Relaxed structures from a DFT study of interstitial H in amorphous In-Zn oxide (In:Zn = 1:2)

They can include metastable forms and reference structures, such as a clean host or a free molecule. Learned potentials proposed many of the starting structures, and made any amorphous part.

A periodic cell (HIn24O84Zn48, charge +1), relaxed in r2SCAN:
157
Lattice="12.5277 0 0 0 12.5277 0 0 0 12.5277" pbc="T T T"
Zn 10.276 2.514 0.139
In 5.289 1.057 0.198
O 1.944 6.673 0.295
O 10.782 11.813 0.261
O 5.577 3.281 0.471
O 9.128 6.637 0.517
Zn 4.598 7.792 0.453
O 6.579 8.484 0.495
O 1.317 12.359 0.696
O 7.337 1.114 0.772
O 11.488 9.101 0.934
O 9.004 3.842 0.962
O 8.017 10.863 1.109
In 2.83 2.822 1.161
Zn 5.131 5.119 1.342
Zn 12.141 0.268 1.395
In 0.95 9.591 1.725
O 11.085 1.825 1.791
In 7.213 3.133 1.819
O 0.015 5.237 1.906
O 3.032 10.379 1.855
Zn 10.403 10.569 1.896
O 3.989 1.128 1.953
Zn 12.313 3.335 2.088
Zn 7.638 9.124 2.138
O 3.514 4.514 2.233
Zn 8.783 5.648 2.166
Zn 2.504 12.311 2.218
O 6.804 5.36 2.345
O 4.172 7.344 2.291
O 1.318 2.19 2.407
In 2.143 6.24 2.35
In 7.84 0.028 2.492
O 12.264 11.061 2.652
O 1.708 8.257 3.143
O 9.362 9.387 3.075
Zn 3.629 9.014 3.193
O 6.018 12.096 3.216
O 8.361 2.073 3.292
Zn 5.745 6.761 3.362
O 9.676 12.18 3.355
O 6.573 8.48 3.597
O 5.864 2.963 3.705
O 9.862 5.947 3.693
In 4.77 1.178 3.892
In 10.376 1.665 3.927
Zn 10.269 7.939 3.889
Zn 4.213 4.111 4.028
In 11.987 5.467 4.035
O 11.873 3.242 4.128
O 1.933 12.469 4.123
O 1.604 5.42 4.221
In 1.14 1.958 4.487
Zn 9.245 10.74 4.584
Zn 5.8 10.833 4.633
In 12.5 11.3 4.666
O 11.909 7.511 4.751
O 3.303 2.551 4.88
O 4.589 5.854 4.918
O 4.21 9.672 4.943
Zn 1.071 8.355 5.026
In 7.592 2.926 5.056
O 11.787 0.638 5.245
Zn 7.454 8.671 5.265
O 7.551 4.953 5.53
O 4.743 12.41 5.535
O 9.186 7.964 5.611
O 7.534 10.684 5.597
In 2.937 11.405 5.685
O 9.6 2.625 5.808
Zn 2.621 5.777 5.774
O 1.285 10.144 5.758
O 10.756 10.546 5.791
In 9.322 5.908 5.943
O 11.257 5.218 6.116
Zn 11.465 3.305 6.385
In 5.995 5.952 6.433
O 0.841 2.631 6.497
O 6.884 1.823 6.633
O 1.595 7.237 6.606
Zn 4.564 8.739 6.674
O 6.388 7.982 6.751
Zn 10.191 9.008 6.878
Zn 10.947 12.184 6.893
In 2.895 2.645 6.966
Zn 12.305 6.602 7.011
Zn 5.419 0.644 7.139
O 2.32 0.406 7.263
O 2.957 4.737 7.393
O 3.788 10.357 7.591
In 7.801 11.323 7.624
Zn 9.193 2.016 7.674
O 9.351 0.095 7.828
H 4.616 10.862 7.873
Zn 6.314 3.073 8.045
O 8.801 6.435 8.031
O 4.566 2.134 8.106
O 11.465 8.171 8.08
O 12.518 11.737 8.085
O 6.055 4.993 8.224
O 4.178 7.5 8.227
O 8.775 9.594 8.198
In 0.481 1.338 8.277
O 11.174 2.447 8.27
Zn 2.217 7.78 8.323
O 5.886 11.685 8.336
Zn 7.628 7.989 8.38
In 2.088 11.235 8.597
O 12.215 5.389 8.708
Zn 4.188 5.503 8.783
Zn 12.101 9.883 8.811
Zn 1.498 4.832 8.852
O 8.034 2.943 8.994
Zn 8.091 4.965 9.144
O 1.792 2.852 9.246
O 1.442 9.306 9.274
Zn 11.196 3.816 9.633
In 10.77 6.813 9.577
O 2.296 6.396 9.886
Zn 4.765 8.213 9.917
In 3.762 2.23 10.036
O 3.142 12.284 10.037
O 6.651 8.425 10.087
Zn 9.283 9.934 10.09
Zn 5.153 12.102 10.073
O 9.839 5.047 10.169
O 4.197 4.245 10.284
O 11.08 10.714 10.253
O 0.307 0.91 10.491
Zn 7.794 1.68 10.457
O 5.878 1.359 10.63
Zn 11.054 0.15 10.684
O 9.485 8.118 10.797
O 8.014 11.266 10.762
O 7.391 5.311 11.003
Zn 0.766 2.738 11.107
In 1.539 7.976 11.192
O 9.524 1.303 11.25
O 12.099 6.957 11.332
Zn 5.766 4.444 11.371
Zn 1.926 0.187 11.506
O 3.767 8.733 11.456
O 11.632 3.619 11.641
Zn 3.029 5.399 11.581
In 7.638 7.286 11.608
Zn 9.185 4.894 11.928
O 3.31 1.639 11.962
In 6.708 10.285 12.002
Zn 11.894 10.343 11.957
O 5 11.466 12
O 1.291 9.835 12.142
O 1.774 3.97 12.215
O 4.829 6.041 12.202
Zn 8.883 12.23 12.297
Zn 0.205 5.349 12.447
Zn 3.316 10.403 12.423
Zn 10.659 7.691 12.503

A periodic cell (HIn24O84Zn48, charge +1), relaxed in HSE06:
157
Lattice="12.5277 0 0 0 12.5277 0 0 0 12.5277" pbc="T T T"
Zn 10.282 2.523 0.136
In 5.287 1.079 0.193
O 1.945 6.662 0.314
O 10.786 11.811 0.275
O 5.606 3.281 0.454
O 9.121 6.648 0.504
Zn 4.632 7.777 0.463
O 6.605 8.494 0.47
O 1.321 12.373 0.691
O 7.321 1.105 0.789
O 8.992 3.845 0.923
O 11.495 9.107 0.948
In 2.817 2.814 1.169
O 8.014 10.877 1.161
Zn 5.129 5.084 1.347
Zn 12.144 0.267 1.397
In 0.949 9.596 1.732
O 11.091 1.833 1.794
In 7.224 3.13 1.806
O 3.99 1.136 1.947
O 0.02 5.23 1.927
O 3.02 10.382 1.858
Zn 10.415 10.575 1.912
Zn 12.324 3.329 2.117
Zn 8.786 5.638 2.148
O 3.51 4.496 2.238
Zn 7.663 9.112 2.151
Zn 2.499 12.316 2.219
O 6.806 5.338 2.339
O 4.172 7.341 2.302
O 1.328 2.187 2.428
In 2.159 6.241 2.358
In 7.834 0.049 2.511
O 12.277 11.061 2.665
O 1.697 8.257 3.133
O 9.385 9.388 3.087
Zn 3.618 9.016 3.193
O 6.023 12.122 3.238
O 8.373 2.092 3.279
Zn 5.745 6.743 3.363
O 9.66 12.197 3.37
O 6.594 8.448 3.584
O 5.869 2.941 3.692
O 9.886 5.949 3.667
In 4.761 1.183 3.886
In 10.379 1.664 3.926
Zn 10.282 7.929 3.9
Zn 4.229 4.101 4.032
In 12.001 5.467 4.043
O 11.883 3.232 4.146
O 1.932 12.475 4.131
O 1.61 5.451 4.223
In 1.145 1.944 4.497
Zn 9.256 10.742 4.588
Zn 5.788 10.859 4.648
In 12.497 11.306 4.671
O 11.913 7.493 4.791
O 3.304 2.55 4.892
O 4.612 5.831 4.94
O 4.206 9.684 4.94
In 7.59 2.908 5.041
Zn 1.078 8.348 5.026
O 11.784 0.632 5.236
Zn 7.453 8.67 5.257
O 7.569 4.936 5.455
O 4.715 12.424 5.526
O 9.184 7.953 5.602
O 7.531 10.679 5.592
O 1.285 10.151 5.731
In 2.927 11.409 5.686
O 9.591 2.599 5.794
Zn 2.637 5.79 5.78
O 10.761 10.542 5.798
In 9.323 5.896 5.902
O 11.245 5.204 6.106
Zn 11.467 3.289 6.368
In 6.066 5.939 6.411
O 0.851 2.603 6.502
O 6.853 1.829 6.604
O 1.598 7.239 6.617
O 6.359 7.972 6.715
Zn 4.549 8.734 6.676
Zn 10.172 8.997 6.881
Zn 10.947 12.175 6.9
In 2.895 2.642 6.966
Zn 12.284 6.618 6.984
Zn 5.401 0.641 7.135
O 2.32 0.394 7.277
O 2.931 4.722 7.394
O 3.784 10.368 7.586
In 7.79 11.311 7.607
Zn 9.198 2.005 7.663
O 9.328 0.081 7.809
O 8.676 6.381 7.921
H 4.607 10.867 7.867
Zn 6.307 3.054 8.034
O 4.544 2.123 8.119
O 11.445 8.172 8.099
O 12.52 11.752 8.098
O 6.021 4.961 8.174
O 4.163 7.508 8.246
O 8.752 9.592 8.193
In 0.491 1.341 8.287
O 11.183 2.442 8.261
Zn 2.207 7.78 8.342
Zn 7.61 7.973 8.344
O 5.896 11.691 8.332
In 2.092 11.236 8.603
O 12.22 5.407 8.701
Zn 4.191 5.503 8.745
Zn 1.5 4.84 8.848
Zn 12.107 9.889 8.828
O 8.033 2.935 8.981
Zn 8.085 4.966 9.124
O 1.789 2.852 9.259
O 1.442 9.32 9.282
Zn 11.179 3.838 9.604
In 10.854 6.828 9.629
O 2.274 6.407 9.909
Zn 4.774 8.212 9.932
In 3.763 2.268 10.043
O 6.66 8.372 10.049
O 9.839 5.097 10.132
Zn 9.27 9.928 10.083
Zn 5.142 12.117 10.073
O 3.134 12.245 10.057
O 4.201 4.268 10.274
O 11.072 10.713 10.263
Zn 7.796 1.683 10.45
O 0.298 0.924 10.489
O 5.875 1.365 10.633
Zn 11.051 0.148 10.678
O 9.516 8.116 10.79
O 8.011 11.233 10.816
O 7.392 5.342 10.98
Zn 0.75 2.758 11.101
In 1.566 7.974 11.223
O 9.518 1.295 11.257
Zn 5.771 4.474 11.368
O 12.121 6.97 11.369
Zn 1.917 0.22 11.498
O 3.776 8.728 11.478
O 11.617 3.638 11.617
Zn 3.026 5.397 11.582
In 7.665 7.315 11.574
Zn 9.175 4.922 11.899
O 3.317 1.659 11.954
Zn 11.893 10.344 11.967
O 4.999 11.485 12.017
In 6.702 10.338 12.091
O 1.775 3.959 12.23
O 4.817 6.025 12.224
O 1.289 9.821 12.158
Zn 8.896 12.227 12.313
Zn 3.315 10.402 12.429
Zn 0.225 5.349 12.475
Zn 10.662 7.699 12.524

A periodic cell (HIn24O84Zn48, net moment 1 μB), relaxed in r2SCAN:
157
Lattice="12.5277 0 0 0 12.5277 0 0 0 12.5277" pbc="T T T"
Zn 10.289 2.489 0.129
In 5.293 1.022 0.213
O 1.955 6.679 0.315
O 10.788 11.81 0.257
O 5.604 3.237 0.476
O 9.167 6.617 0.533
Zn 4.63 7.742 0.466
O 6.603 8.465 0.508
O 1.33 12.355 0.709
O 7.362 1.087 0.779
O 11.496 9.09 0.927
O 9.03 3.819 0.969
O 8.021 10.856 1.146
In 2.834 2.796 1.196
Zn 12.147 0.262 1.399
Zn 5.151 5.063 1.376
In 0.96 9.545 1.732
O 11.092 1.822 1.796
In 7.234 3.109 1.815
O 0.024 5.228 1.913
O 3.035 10.375 1.892
Zn 10.41 10.551 1.868
O 3.993 1.11 1.982
Zn 12.321 3.329 2.09
Zn 8.799 5.617 2.17
Zn 7.649 9.106 2.152
O 3.524 4.49 2.26
O 4.217 7.319 2.311
Zn 2.502 12.295 2.253
O 1.315 2.179 2.439
O 6.832 5.311 2.354
In 2.171 6.225 2.361
In 7.869 0.035 2.519
O 12.268 11.054 2.613
O 1.765 8.229 3.123
O 9.374 9.404 3.073
Zn 3.674 8.998 3.206
O 8.366 2.095 3.319
O 6.048 12.152 3.256
Zn 5.772 6.704 3.394
O 9.706 12.208 3.377
O 6.658 8.378 3.603
O 5.855 2.976 3.711
O 9.84 5.904 3.72
Zn 10.227 7.908 3.849
In 4.755 1.196 3.93
In 10.377 1.706 3.948
In 12.001 5.47 4.037
O 11.876 3.263 4.136
Zn 4.208 4.124 4.07
O 1.627 5.422 4.245
O 1.935 12.482 4.153
In 1.147 1.967 4.522
O 11.914 7.52 4.577
Zn 9.272 10.746 4.578
In 12.471 11.338 4.618
Zn 5.821 10.91 4.68
O 3.3 2.572 4.91
O 4.601 5.863 4.946
O 4.295 9.704 4.909
Zn 1.048 8.323 4.97
In 7.574 3.001 5.055
O 11.792 0.672 5.25
Zn 7.491 8.675 5.267
O 7.511 5.018 5.586
O 9.227 7.965 5.622
O 1.221 10.119 5.613
O 7.566 10.686 5.588
O 4.699 12.418 5.56
In 2.912 11.337 5.711
O 9.595 2.716 5.821
Zn 2.63 5.8 5.808
O 10.76 10.57 5.802
In 9.33 5.907 5.963
O 11.295 5.28 6.138
Zn 11.477 3.358 6.413
O 0.84 2.683 6.512
In 5.942 6.017 6.514
O 6.864 1.883 6.613
O 1.596 7.283 6.593
Zn 4.72 8.944 6.748
O 6.438 8.039 6.786
Zn 10.248 9.007 6.873
Zn 10.995 12.196 6.906
In 2.897 2.683 7.002
Zn 5.425 0.649 7.143
Zn 12.389 6.574 7.112
O 2.303 0.465 7.287
O 2.995 4.773 7.42
O 3.381 10.129 7.471
In 7.877 11.321 7.611
Zn 9.178 2.048 7.664
O 9.391 0.134 7.808
Zn 6.289 3.125 8.039
Zn 2.379 8.286 8.017
O 4.579 2.143 8.104
O 8.843 6.433 8.06
O 11.501 8.169 8.094
O 0.013 11.739 8.1
O 8.841 9.597 8.211
In 0.492 1.362 8.287
O 11.178 2.459 8.272
O 6.05 5.045 8.292
O 4.22 7.562 8.277
O 6.033 11.793 8.319
Zn 7.687 7.994 8.406
In 2.126 11.301 8.638
O 12.243 5.371 8.745
Zn 12.119 9.893 8.834
Zn 1.549 4.869 8.905
Zn 4.15 5.611 8.903
O 8.007 2.937 9.004
Zn 8.086 4.965 9.166
O 1.806 2.861 9.271
O 1.429 9.339 9.356
In 10.782 6.803 9.581
Zn 11.214 3.803 9.655
H 4.88 10.25 9.656
Zn 4.812 8.488 9.87
In 3.795 2.171 10.042
O 2.4 6.3 9.976
Zn 5.181 11.943 10.043
O 6.724 8.386 10.105
Zn 9.299 9.921 10.121
O 3.177 12.369 10.055
O 9.85 5.034 10.173
O 4.244 4.182 10.298
O 11.091 10.714 10.273
Zn 7.769 1.618 10.421
O 0.32 0.907 10.505
O 5.869 1.226 10.633
Zn 11.065 0.147 10.698
O 9.519 8.103 10.815
O 8.03 11.24 10.803
O 7.42 5.29 11.043
Zn 0.794 2.744 11.114
In 1.604 7.938 11.127
O 9.518 1.294 11.233
O 12.132 6.939 11.323
Zn 5.79 4.421 11.38
Zn 1.947 0.206 11.534
O 3.8 8.703 11.501
O 11.643 3.599 11.646
Zn 3.058 5.347 11.626
In 7.671 7.266 11.631
Zn 9.22 4.872 11.938
O 3.323 1.647 11.996
In 6.713 10.281 12.044
Zn 11.942 10.337 11.957
O 4.989 11.444 12.072
O 1.318 9.789 12.161
O 1.774 3.953 12.268
O 4.849 5.983 12.25
Zn 8.882 12.24 12.315
Zn 0.247 5.366 12.462
Zn 10.7 7.665 12.5
Zn 3.321 10.361 12.474

A periodic cell (HIn24O84Zn48, net moment 1 μB), relaxed in HSE06:
157
Lattice="12.5277 0 0 0 12.5277 0 0 0 12.5277" pbc="T T T"
In 5.318 1.073 0.223
Zn 10.305 2.535 0.159
O 1.94 6.671 0.325
O 10.802 11.832 0.279
O 5.613 3.286 0.48
O 9.132 6.657 0.533
Zn 4.63 7.829 0.48
O 6.626 8.507 0.508
O 1.325 12.393 0.74
O 7.361 1.117 0.811
O 9.009 3.853 0.958
O 11.485 9.112 0.961
In 2.843 2.81 1.179
O 8.079 10.883 1.203
Zn 12.146 0.266 1.433
Zn 5.139 5.106 1.39
In 0.971 9.624 1.711
O 11.103 1.841 1.823
In 7.237 3.139 1.839
O 3.045 10.38 1.784
O 0.029 5.232 1.94
Zn 10.41 10.57 1.922
O 4.011 1.146 1.963
Zn 12.345 3.331 2.138
Zn 8.801 5.646 2.178
Zn 7.683 9.112 2.185
Zn 2.547 12.288 2.228
O 3.519 4.503 2.257
O 4.178 7.357 2.316
O 6.821 5.348 2.375
In 2.17 6.257 2.37
In 7.855 0.057 2.543
O 1.357 2.209 2.451
O 12.277 11.056 2.679
O 1.703 8.283 3.13
O 9.399 9.384 3.126
Zn 3.622 9.057 3.171
O 8.395 2.097 3.308
O 6.039 12.129 3.263
Zn 5.745 6.769 3.38
O 9.681 12.203 3.401
O 6.601 8.466 3.616
O 5.886 2.942 3.717
O 9.903 5.944 3.698
In 4.773 1.183 3.917
Zn 10.298 7.925 3.929
In 10.403 1.665 3.957
Zn 4.239 4.096 4.044
In 12.017 5.463 4.059
O 11.912 3.229 4.177
O 1.624 5.46 4.232
O 1.969 12.465 4.155
In 1.174 1.935 4.511
Zn 9.263 10.75 4.615
Zn 5.796 10.857 4.667
In 12.509 11.296 4.681
O 11.932 7.489 4.811
O 3.324 2.549 4.927
O 4.617 5.835 4.942
O 4.209 9.685 4.944
Zn 1.099 8.349 5.027
In 7.614 2.899 5.072
O 11.814 0.626 5.258
Zn 7.47 8.675 5.287
O 7.603 4.925 5.511
O 9.194 7.941 5.63
O 7.537 10.683 5.62
O 4.723 12.42 5.561
In 2.937 11.402 5.74
O 9.618 2.593 5.826
Zn 2.655 5.792 5.789
O 1.294 10.147 5.751
O 10.773 10.539 5.815
In 9.354 5.891 5.949
O 11.276 5.193 6.125
Zn 11.505 3.28 6.397
In 6.067 5.93 6.407
O 0.89 2.564 6.53
O 6.852 1.809 6.616
O 1.617 7.238 6.619
O 6.384 7.955 6.74
Zn 4.568 8.721 6.673
Zn 10.171 9.005 6.9
Zn 10.968 12.165 6.926
In 2.922 2.657 7.006
Zn 12.301 6.626 6.995
Zn 5.396 0.636 7.18
O 2.392 0.362 7.423
O 2.959 4.736 7.413
O 3.795 10.335 7.609
In 7.784 11.326 7.639
Zn 9.247 2.002 7.699
O 9.344 0.076 7.832
H 4.609 10.839 7.906
Zn 6.344 3.06 8.029
O 8.785 6.403 8.002
O 11.443 8.16 8.098
O 0.016 11.726 8.111
O 4.57 2.144 8.16
O 6.068 4.971 8.184
O 8.753 9.6 8.209
In 0.531 1.312 8.313
O 11.225 2.43 8.288
O 4.183 7.511 8.255
Zn 2.223 7.746 8.351
Zn 7.632 7.965 8.369
O 5.883 11.69 8.384
O 12.232 5.398 8.713
In 2.099 11.16 8.676
Zn 4.231 5.534 8.75
Zn 12.096 9.87 8.834
Zn 1.517 4.846 8.877
O 8.057 2.934 8.99
Zn 8.113 4.961 9.15
O 1.842 2.859 9.286
O 1.409 9.245 9.294
Zn 11.221 3.825 9.637
In 10.818 6.808 9.612
O 2.288 6.396 9.927
Zn 4.787 8.242 9.94
In 3.842 2.375 10.093
O 6.674 8.372 10.063
Zn 9.275 9.934 10.097
Zn 5.126 12.093 10.138
O 9.863 5.054 10.174
O 4.259 4.348 10.304
O 11.073 10.723 10.263
O 3.124 11.797 10.332
O 0.325 0.923 10.499
Zn 7.806 1.683 10.459
O 5.875 1.372 10.647
Zn 11.063 0.155 10.691
O 9.522 8.118 10.803
O 8.046 11.257 10.842
O 7.422 5.361 11
Zn 0.801 2.762 11.114
In 1.543 7.971 11.22
O 9.542 1.325 11.264
Zn 5.811 4.513 11.429
O 12.112 6.948 11.365
Zn 1.896 0.22 11.528
O 3.77 8.722 11.476
Zn 3.057 5.442 11.614
In 7.674 7.333 11.602
O 11.671 3.629 11.653
O 3.329 1.626 11.929
Zn 9.188 4.933 11.936
Zn 11.871 10.341 11.971
O 1.253 9.822 12.142
In 6.759 10.353 12.137
O 5.089 11.515 12.098
O 1.834 3.965 12.239
O 4.848 6.057 12.275
Zn 3.291 10.479 12.261
Zn 8.914 12.27 12.338
Zn 0.239 5.342 12.484
Zn 10.678 7.694 12.526

A periodic cell (HIn24O84Zn48, charge +1), relaxed in r2SCAN:
157
Lattice="12.5277 0 0 0 12.5277 0 0 0 12.5277" pbc="T T T"
Zn 10.239 2.447 0.143
Zn 10.73 7.689 0.057
In 5.281 1.03 0.203
O 2.033 6.635 0.344
O 10.769 11.789 0.266
O 5.539 3.302 0.48
O 9.271 6.537 0.496
Zn 4.65 7.814 0.634
O 6.66 8.422 0.574
O 7.328 1.151 0.745
O 1.295 12.346 0.712
O 9 3.821 0.901
O 11.509 9.12 0.969
O 7.997 10.855 1.125
In 2.859 2.832 1.178
Zn 5.146 5.174 1.27
Zn 12.117 0.261 1.392
In 0.964 9.621 1.74
O 11.09 1.833 1.796
In 7.201 3.154 1.803
O 3.026 10.419 1.876
Zn 10.392 10.563 1.899
O 3.985 1.12 1.967
O 0.041 5.243 1.955
Zn 12.313 3.34 2.088
Zn 8.845 5.568 2.134
O 3.57 4.538 2.226
Zn 7.641 9.111 2.215
Zn 2.474 12.344 2.245
O 6.832 5.372 2.26
In 7.89 0.075 2.444
O 1.333 2.228 2.417
In 2.178 6.23 2.396
O 4.233 7.289 2.408
O 12.243 11.086 2.632
O 1.731 8.248 3.117
O 9.376 9.401 3.112
Zn 3.642 9.023 3.153
O 6.087 12.23 3.245
O 8.387 2.108 3.27
O 9.679 12.193 3.386
Zn 5.827 6.666 3.468
O 5.869 2.973 3.684
O 9.912 5.951 3.658
O 6.645 8.385 3.686
In 4.741 1.219 3.909
In 10.373 1.686 3.949
Zn 10.279 7.947 3.921
O 11.876 3.257 4.145
Zn 4.271 4.159 4.05
In 12.035 5.472 4.071
O 1.881 12.521 4.133
O 1.655 5.447 4.281
In 1.155 1.998 4.491
Zn 9.206 10.761 4.608
Zn 5.852 11 4.645
In 12.408 11.343 4.638
O 11.917 7.499 4.795
O 4.245 9.867 4.764
O 3.309 2.605 4.882
O 4.7 5.828 5.045
Zn 1.095 8.333 4.995
In 7.563 2.86 5.057
O 11.739 0.662 5.293
O 7.553 4.927 5.292
Zn 7.447 8.663 5.375
O 4.662 12.438 5.539
O 9.179 7.923 5.644
O 1.194 10.143 5.607
O 7.516 10.666 5.66
In 2.846 11.402 5.684
O 9.58 2.649 5.829
Zn 2.732 5.826 5.813
In 9.323 5.835 5.829
O 10.703 10.553 5.826
O 11.264 5.23 6.159
Zn 11.477 3.303 6.385
O 0.848 2.628 6.504
In 6.233 5.915 6.528
Zn 4.756 9.207 6.488
O 6.865 1.72 6.616
O 1.679 7.285 6.625
O 6.194 8.055 6.869
Zn 10.192 8.989 6.89
Zn 10.966 12.171 6.937
In 2.906 2.646 6.967
Zn 12.373 6.629 7.019
Zn 5.362 0.537 7.183
O 2.327 0.416 7.287
O 2.921 4.72 7.414
O 3.364 10.032 7.436
Zn 9.214 1.996 7.684
O 8.207 6.294 7.717
In 7.825 11.323 7.705
O 9.389 0.078 7.912
O 4.542 2.071 8.122
Zn 6.316 2.937 8.054
H 5.048 7.669 8.099
O 11.476 8.175 8.098
Zn 2.462 8.263 8.062
O 0.025 11.735 8.102
O 5.941 4.822 8.222
O 8.764 9.538 8.227
In 0.498 1.344 8.29
O 11.183 2.451 8.259
O 5.915 11.63 8.348
Zn 7.595 7.998 8.476
O 4.276 7.372 8.621
In 2.154 11.255 8.632
O 12.264 5.429 8.718
Zn 4.145 5.323 8.833
Zn 12.147 9.894 8.823
Zn 1.535 4.882 8.903
O 8.043 2.904 9.003
Zn 8.018 4.934 9.126
O 1.773 2.858 9.285
O 1.452 9.316 9.364
Zn 11.166 3.873 9.548
In 11.01 6.875 9.71
In 3.733 2.147 10.048
O 9.822 5.188 9.981
O 2.37 6.317 10.008
Zn 9.322 9.887 10.113
Zn 5.189 12.027 10.064
O 3.162 12.316 10.077
O 6.688 8.302 10.221
O 11.097 10.701 10.261
O 4.197 4.145 10.393
O 0.279 0.926 10.512
Zn 7.775 1.655 10.482
Zn 4.872 7.649 10.479
Zn 11.036 0.134 10.643
O 5.871 1.323 10.636
O 9.579 8.094 10.832
O 8.006 11.175 10.762
O 7.455 5.234 11.031
Zn 0.672 2.775 11.103
O 9.505 1.247 11.248
In 1.677 7.97 11.195
Zn 5.82 4.383 11.361
O 12.21 6.973 11.44
Zn 1.895 0.216 11.531
O 11.495 3.67 11.584
Zn 3.023 5.324 11.618
In 7.759 7.204 11.69
O 3.81 8.733 11.653
Zn 9.359 4.829 11.827
O 3.302 1.624 12.003
In 6.698 10.194 12.01
Zn 11.932 10.348 11.964
O 5.029 11.441 12.008
O 4.907 6.164 12.063
O 1.31 9.82 12.16
O 1.7 3.931 12.263
Zn 8.882 12.15 12.265
Zn 0.289 5.392 12.524
Zn 3.317 10.448 12.454

A periodic cell (HIn24O84Zn48, charge +1), relaxed in HSE06:
157
Lattice="12.5277 0 0 0 12.5277 0 0 0 12.5277" pbc="T T T"
Zn 0.302 5.397 0.013
Zn 10.724 7.691 0.047
Zn 10.25 2.465 0.145
In 5.279 1.056 0.204
O 10.773 11.788 0.279
O 2.019 6.636 0.356
O 5.567 3.302 0.474
O 9.244 6.558 0.49
Zn 4.666 7.797 0.626
O 6.671 8.44 0.55
O 1.302 12.35 0.705
O 7.315 1.141 0.768
O 8.991 3.826 0.888
O 11.504 9.117 0.975
In 2.848 2.828 1.186
O 7.999 10.869 1.182
Zn 5.147 5.149 1.277
Zn 12.123 0.257 1.397
In 0.957 9.618 1.739
O 11.098 1.835 1.8
In 7.21 3.152 1.801
O 3.011 10.416 1.875
Zn 10.401 10.562 1.913
O 3.988 1.131 1.967
O 0.04 5.238 1.969
Zn 12.326 3.333 2.112
Zn 8.84 5.571 2.126
O 3.562 4.528 2.226
Zn 7.662 9.097 2.227
Zn 2.475 12.347 2.243
O 6.828 5.356 2.27
O 1.344 2.221 2.432
In 2.184 6.232 2.397
O 4.224 7.298 2.406
In 7.883 0.095 2.47
O 12.253 11.078 2.641
O 1.715 8.247 3.106
O 9.394 9.395 3.125
Zn 3.621 9.027 3.153
O 8.398 2.122 3.265
O 6.088 12.248 3.257
O 9.665 12.207 3.398
Zn 5.814 6.663 3.463
O 5.877 2.958 3.678
O 9.922 5.949 3.651
O 6.659 8.365 3.679
In 4.74 1.224 3.908
In 10.378 1.685 3.948
Zn 10.284 7.932 3.936
Zn 4.28 4.145 4.045
In 12.04 5.467 4.075
O 1.886 12.522 4.14
O 11.888 3.248 4.158
O 1.653 5.472 4.276
In 1.163 1.984 4.497
Zn 9.222 10.76 4.61
Zn 5.843 11.013 4.645
In 12.418 11.346 4.637
O 11.919 7.48 4.824
O 4.246 9.868 4.762
O 3.311 2.6 4.891
In 7.572 2.859 5.044
O 4.709 5.811 5.046
Zn 1.093 8.327 4.995
O 11.742 0.652 5.277
O 7.572 4.914 5.291
Zn 7.444 8.657 5.371
O 4.647 12.444 5.53
O 9.177 7.915 5.65
O 1.207 10.149 5.578
O 7.513 10.657 5.648
In 2.847 11.405 5.688
O 9.58 2.625 5.814
Zn 2.731 5.824 5.816
In 9.327 5.833 5.817
O 10.718 10.548 5.826
O 11.253 5.217 6.149
Zn 11.483 3.29 6.374
O 0.861 2.599 6.505
In 6.249 5.901 6.509
Zn 4.728 9.18 6.477
O 6.835 1.742 6.583
O 1.681 7.285 6.629
O 6.175 8.03 6.846
Zn 10.186 8.988 6.895
Zn 10.975 12.165 6.936
In 2.907 2.641 6.966
Zn 12.355 6.641 7.004
Zn 5.355 0.544 7.174
O 2.333 0.403 7.296
O 2.909 4.706 7.412
O 3.359 10.034 7.436
Zn 9.225 1.988 7.674
O 8.206 6.278 7.69
In 7.821 11.315 7.673
O 9.372 0.067 7.876
Zn 6.312 2.932 8.04
O 4.527 2.07 8.131
H 5.038 7.64 8.081
O 11.466 8.182 8.115
Zn 2.448 8.262 8.075
O 0.032 11.748 8.115
O 5.942 4.816 8.188
O 8.746 9.544 8.222
In 0.509 1.347 8.3
O 11.195 2.445 8.254
Zn 7.588 7.984 8.443
O 5.944 11.663 8.353
O 4.268 7.357 8.607
In 2.163 11.256 8.634
O 12.261 5.439 8.71
Zn 4.156 5.308 8.809
Zn 12.154 9.902 8.847
Zn 1.533 4.897 8.899
O 8.042 2.898 8.986
Zn 8.021 4.934 9.117
O 1.773 2.857 9.293
O 1.457 9.33 9.374
Zn 11.161 3.881 9.538
In 11.019 6.87 9.713
O 9.822 5.2 9.976
O 2.354 6.332 10.019
In 3.734 2.164 10.052
Zn 9.305 9.886 10.11
Zn 5.19 12.045 10.068
O 3.161 12.305 10.082
O 6.691 8.249 10.177
O 11.086 10.705 10.271
O 4.203 4.152 10.379
O 0.278 0.937 10.512
Zn 7.781 1.661 10.469
Zn 4.869 7.69 10.456
Zn 11.041 0.138 10.65
O 5.872 1.331 10.649
O 9.588 8.093 10.822
O 8.004 11.15 10.824
O 7.451 5.259 11.016
Zn 0.675 2.793 11.1
In 1.671 7.964 11.212
O 9.502 1.246 11.258
Zn 5.819 4.404 11.362
O 12.206 6.973 11.441
Zn 1.892 0.244 11.524
O 11.499 3.668 11.571
Zn 3.026 5.332 11.614
In 7.764 7.23 11.658
O 3.801 8.723 11.657
Zn 9.33 4.854 11.822
O 3.308 1.644 11.999
Zn 11.922 10.344 11.973
O 5.024 11.456 12.025
O 4.896 6.147 12.083
In 6.698 10.258 12.107
O 1.299 9.802 12.171
O 1.712 3.932 12.275
Zn 8.895 12.16 12.286
Zn 3.311 10.437 12.46
